Relaxed structures: Pm-3m NdZn(110) on Fm-3m TaN(100)

3 cells of NdZn(110) on 6 of TaN(100), with [1-11] along [011]; the film is strained by +4.1% and −1.9% in the plane and −1.3% along its normal. The learned potential PET-MAD placed the film on the substrate, for up to three pairs of terminations. DFT then relaxed up to 6 Å on each side of the interface, with the rest of the substrate held and the rest of the film rigid, and the same atoms of each slab alone.

The interface (36 N, 15 Nd, 36 Ta and 15 Zn atoms), relaxed in r2SCAN+rVV10:
102
Lattice="6.2063 0 0 0 9.3095 0 0 0 38.4" pbc="T T F"
N 2.826 3.003 6.93
N 5.929 3.003 6.93
N 2.826 6.106 6.93
N 5.929 6.106 6.93
N 2.826 9.209 6.93
N 5.929 9.209 6.93
Ta 1.272 1.448 7.291
Ta 4.376 1.448 7.291
Ta 1.272 4.551 7.291
Ta 4.376 4.551 7.291
Ta 1.272 7.654 7.291
Ta 4.376 7.654 7.291
Ta 2.865 3.025 9.216
Ta 5.969 3.025 9.216
Ta 2.865 6.128 9.216
Ta 5.969 6.128 9.216
Ta 2.865 9.231 9.216
Ta 5.969 9.231 9.216
N 1.314 1.476 9.468
N 4.418 1.476 9.468
N 1.314 4.58 9.468
N 4.418 4.58 9.468
N 1.314 7.683 9.468
N 4.418 7.683 9.468
N 2.802 3.011 11.471
N 5.905 3.011 11.471
N 2.802 6.114 11.471
N 5.905 6.114 11.471
N 2.802 9.217 11.471
N 5.905 9.217 11.471
Ta 1.259 1.462 11.682
Ta 4.362 1.462 11.682
Ta 1.259 4.565 11.682
Ta 4.362 4.565 11.682
Ta 1.259 7.668 11.682
Ta 4.362 7.668 11.682
Ta 2.8 0.001 13.68
Ta 5.851 3.015 13.685
Ta 3.027 3.06 13.685
Ta 2.963 6.09 13.663
Ta 6.062 6.264 13.669
Ta 6.124 9.208 13.694
N 1.332 4.551 13.835
N 4.481 1.362 13.936
N 1.341 1.62 13.897
N 1.464 7.654 13.921
N 4.43 7.753 13.922
N 4.542 4.689 13.957
N 3.019 3.036 15.923
N 5.865 3.073 15.923
N 2.847 6.082 15.935
N 6.075 6.217 15.921
N 2.847 0.03 15.956
Ta 1.311 4.451 16.019
N 6.099 9.205 15.955
Ta 1.318 1.662 16.097
Ta 1.502 7.705 16.119
Ta 4.493 1.409 16.172
Ta 4.467 4.709 16.183
Ta 4.41 7.704 16.154
Ta 2.896 3.159 18.129
Ta 5.987 5.981 18.138
Ta 5.989 0.121 18.174
Ta 5.995 2.937 18.19
N 1.405 4.647 18.159
Ta 3.051 6.288 18.216
N 1.338 7.705 18.195
Ta 3.104 9.125 18.213
N 1.499 1.47 18.253
N 4.465 4.554 18.437
N 4.742 7.699 18.445
N 4.354 1.543 18.459
Zn 1.317 4.554 20.42
Zn 5.267 1.377 20.734
Nd 0.588 7.662 20.691
Nd 2.016 1.49 20.764
Zn 3.538 7.718 20.826
Nd 4.436 4.541 20.904
Nd 0.275 3.032 23.294
Nd 2.347 6.087 23.277
Nd 4.443 9.229 23.297
Zn 3.378 2.922 23.4
Zn 5.457 6.224 23.373
Zn 1.352 9.166 23.39
Nd 2.342 1.466 25.873
Zn 5.445 1.466 25.873
Zn 1.307 4.569 25.873
Nd 4.41 4.569 25.873
Nd 0.273 7.672 25.873
Zn 3.376 7.672 25.873
Nd 0.275 3.006 28.433
Nd 2.344 6.109 28.433
Nd 4.413 9.212 28.433
Zn 3.381 3.016 28.724
Zn 5.45 6.119 28.724
Zn 1.313 9.223 28.724
Zn 5.469 1.453 30.961
Zn 1.331 4.556 30.961
Zn 3.4 7.66 30.961
Nd 2.365 1.455 31.235
Nd 4.433 4.558 31.235
Nd 0.296 7.661 31.235

The strained slab of Pm-3m NdZn(110) alone (15 Nd and 15 Zn atoms), relaxed in r2SCAN+rVV10:
30
Lattice="6.2063 0 0 0 9.3095 0 0 0 24" pbc="T T F"
Nd 2.25 1.479 6.911
Nd 4.319 4.583 6.911
Nd 0.182 7.685 6.912
Zn 3.286 7.684 7.05
Zn 5.354 1.478 7.051
Zn 1.216 4.581 7.05
Zn 3.279 3.035 9.348
Zn 5.348 6.138 9.348
Zn 1.21 9.242 9.349
Nd 0.176 3.033 9.485
Nd 2.245 6.137 9.485
Nd 4.313 9.24 9.485
Nd 2.244 1.484 11.987
Zn 5.347 1.484 11.987
Zn 1.209 4.588 11.987
Nd 4.313 4.588 11.987
Nd 0.175 7.691 11.987
Zn 3.278 7.691 11.987
Nd 0.178 3.025 14.547
Nd 2.246 6.128 14.547
Nd 4.315 9.231 14.547
Zn 3.284 3.035 14.838
Zn 5.353 6.138 14.838
Zn 1.215 9.241 14.838
Zn 5.371 1.472 17.075
Zn 1.233 4.575 17.075
Zn 3.302 7.678 17.075
Nd 2.267 1.473 17.349
Nd 4.336 4.577 17.349
Nd 0.198 7.68 17.349
